Relaxed surfaces of BaZnCoAs2 (I-4m2)

Miller indices refer to the conventional cell with roughly a = 4.0 Å, c = 12.9 Å. A slab's termination, or an adsorbate's site, needn't be the most stable one. Unless it was free, the lattice is the bulk crystal's, which may come from another functional.

A (001) slab (16 As, 8 Ba, 8 Co and 8 Zn atoms), relaxed in PBEsol:
40
Lattice="8.0471 0 0 0 8.0471 0 0 0 28.2198" pbc="T T F"
Ba 4.024 4.023 8.32
Ba 0 8.046 8.32
As 2.01 2.013 9.62
As 6.037 2.013 9.62
As 2.013 6.037 9.62
As 6.034 6.037 9.62
Co 2.034 0.002 11.016
Co 6.013 0.002 11.016
Zn 4.024 1.912 10.97
Zn 0 2.109 10.972
Co 1.989 4.026 11.016
Co 6.058 4.026 11.016
Zn 0 5.935 10.97
Zn 4.024 6.132 10.972
As 4.024 4.021 12.248
As 0 8.045 12.248
As 0 4.023 12.423
As 4.024 8.046 12.423
Ba 2.012 2.01 14.112
Ba 6.035 2.01 14.112
Ba 2.012 6.034 14.112
Ba 6.035 6.034 14.112
As 0 0 15.792
As 4.024 4.024 15.792
As 0 4.022 15.947
As 4.024 8.045 15.947
Zn 1.923 0.003 17.238
Zn 6.125 0.003 17.238
Co 0 1.992 17.224
Co 4.024 2.025 17.22
Zn 2.101 4.027 17.238
Zn 5.946 4.027 17.238
Co 0 6.049 17.22
Co 4.024 6.016 17.224
As 2.013 2.016 18.602
As 6.035 2.016 18.602
As 2.011 6.039 18.602
As 6.036 6.039 18.602
Ba 4.024 0.003 19.907
Ba 0 4.026 19.907

A (001) slab (8 As, 4 Ba, 4 Co and 4 Zn atoms), relaxed in PBEsol with the first 8 atoms held:
20
Lattice="4.0236 0 0 0 8.0471 0 0 0 26.4489" pbc="T T F"
Ba 0 0 12.339
Ba 0 4.024 12.339
As 2.012 2.012 14.11
As 2.012 6.035 14.11
Co 2.012 0 15.444
Zn 0 2.012 15.444
Co 2.012 4.024 15.444
Zn 0 6.035 15.444
As 0 0.008 7.976
As 0 4.032 7.976
Zn 2.012 0.002 9.247
Zn 2.012 4.026 9.247
Co 0 2.019 9.252
Co 0 6.042 9.252
As 2.012 2.015 10.591
As 2.012 6.039 10.591
As 0 0 16.846
As 0 4.024 16.846
Ba 2.012 2.01 18.215
Ba 2.012 6.034 18.215

A (103) slab (8 As, 4 Ba, 4 Co and 4 Zn atoms, net moment 1.3 μB), relaxed in PBEsol with the first 10 atoms held:
20
Lattice="4.0236 0 0 -2.0118 8.6596 0 0 0 25.8988" pbc="T T F"
Co 0 2.473 10.785
As 0 0.115 11.298
Ba 0 6.102 11.507
As 2.012 3.43 11.715
Zn 2.012 1.071 12.228
Co 2.012 8.329 13.671
As 2.012 5.97 14.184
Ba 0 3.298 14.392
As 2.012 0.626 14.6
Zn 0 6.927 15.113
As 0 2.911 8.385
As 2.012 6.276 8.415
Co 0 5.245 8.511
Ba 2.012 0.338 8.693
Zn 2.012 3.922 9.322
Co 2.012 5.58 16.63
As 2.012 3.137 17.137
Ba 0 0.446 17.21
As 0 6.672 17.548
Zn 0 4.29 17.636

A (105) slab (24 As, 12 Ba, 12 Co and 12 Zn atoms, net moment 0.2 μB), relaxed in PBEsol with the first 22 atoms held:
60
Lattice="8.0471 0 0 2.0118 11.8214 0 0 0 28.4818" pbc="T T F"
Ba 4.024 3.424 12.127
Ba 8.047 3.424 12.127
As 2.012 0.782 12.577
As 6.035 0.782 12.577
Co 4.024 10.19 12.656
Co 8.047 10.19 12.656
Zn 4.024 0.081 13.712
Zn 8.047 0.081 13.712
As 2.012 9.49 13.791
As 6.035 9.49 13.791
Ba 4.024 6.847 14.241
Ba 8.047 6.847 14.241
As 2.012 4.205 14.691
As 6.035 4.205 14.691
Co 2.012 1.793 14.769
Co 6.035 1.793 14.769
Zn 4.024 3.504 15.826
Zn 8.047 3.504 15.826
As 4.024 1.092 15.904
As 8.047 1.092 15.904
Ba 4.024 10.271 16.355
Ba 8.047 10.271 16.355
Ba 2.015 7.964 8.242
As 4.061 5.723 8.818
As 8.018 5.718 8.795
As 6.036 2.301 8.941
Co 4.039 3.359 8.906
Co 8.041 3.351 8.898
As 2.02 2.32 8.969
Zn 2.012 4.685 9.525
Zn 6.044 4.661 9.642
Ba 6.037 11.791 10.109
Ba 8.049 0.023 10.183
As 4 9.323 10.362
As 8.073 9.319 10.361
Co 4.05 7.013 10.774
Co 8.017 7.002 10.761
Zn 6.037 8.532 11.523
As 2.009 6.085 11.596
Zn 2.012 8.553 11.581
As 6.033 6.039 11.695
As 6.035 7.613 16.792
Co 2.013 5.148 16.923
Co 6.034 5.169 16.908
As 2.014 7.544 16.934
Zn 4.113 6.877 18.043
Zn 7.961 6.88 18.039
As 4.034 4.434 18.111
As 8.037 4.437 18.109
Ba 2.009 1.873 18.302
Ba 6.038 1.931 18.381
As 2.008 11.139 18.98
As 6.038 11.162 18.966
Co 2.011 8.632 19.097
Co 6.034 8.64 19.064
Zn 4.027 10.16 19.74
Zn 8.043 10.154 19.744
As 4.099 7.846 20.268
As 7.968 7.84 20.268
Ba 2.012 5.57 20.361

A (102) slab (28 As, 14 Ba, 14 Co and 14 Zn atoms), relaxed in PBEsol with the first 26 atoms held:
70
Lattice="8.0471 0 0 -4.0236 14.7989 0 0 0 27.381" pbc="T T F"
Zn 2.012 1.77 12.002
Zn 6.035 1.77 12.002
Co -2.012 9.169 12.002
Co 2.012 9.169 12.002
Ba -2.012 12.869 12.002
Ba 2.012 12.869 12.002
As 0 0.65 12.728
As 4.024 0.65 12.728
As 2.012 3.983 12.965
As 6.035 3.983 12.965
Co 0 2.864 13.69
Co 4.024 2.864 13.69
Ba 0 6.564 13.69
Ba 4.024 6.564 13.69
Zn 0 10.263 13.69
Zn 4.024 10.263 13.69
As -2.012 9.144 14.416
As 2.012 9.144 14.416
As 0 12.477 14.653
As 4.024 12.477 14.653
Ba 2.012 0.258 15.379
Ba 6.035 0.258 15.379
Zn 2.012 3.958 15.379
Zn 6.035 3.958 15.379
Co -2.012 11.357 15.379
Co 2.012 11.357 15.379
As -0.001 7.329 7.945
As 4.022 7.329 7.945
Ba -2.013 10.375 8.675
Ba 2.01 10.375 8.675
Co 2.01 7.241 8.918
Co 6.034 7.241 8.918
Zn -2.014 14.356 8.98
Zn 2.01 14.356 8.98
As -0.002 13.11 9.259
As 4.022 13.11 9.259
As 2.01 1.876 9.567
As 6.034 1.876 9.567
Ba -0.002 4.358 10.127
Ba 4.022 4.358 10.127
Co -0.002 0.648 10.25
Co 4.021 0.648 10.25
Zn -0.002 8.07 10.327
Zn 4.022 8.07 10.327
As 2.01 6.917 11.168
As 6.033 6.917 11.168
As 0 10.299 11.263
As 4.024 10.299 11.263
As 0 2.768 16.097
As 4.023 2.768 16.097
As 2.01 6.221 16.338
As 6.033 6.221 16.338
Co -0.002 4.984 17.046
Co 4.022 4.984 17.046
Ba -0.002 8.796 17.046
Ba 4.021 8.796 17.046
Zn -0.006 12.357 17.082
Zn 4.018 12.357 17.082
As -2.017 11.183 17.825
As 2.006 11.183 17.825
Co -2.018 13.488 18.116
Co 2.005 13.488 18.116
As -0.007 14.477 18.451
As 4.017 14.477 18.451
Ba 2.006 2.27 18.744
Ba 6.03 2.27 18.744
Zn 2.008 5.604 18.66
Zn 6.031 5.604 18.66
As -0.004 4.708 19.481
As 4.019 4.708 19.481
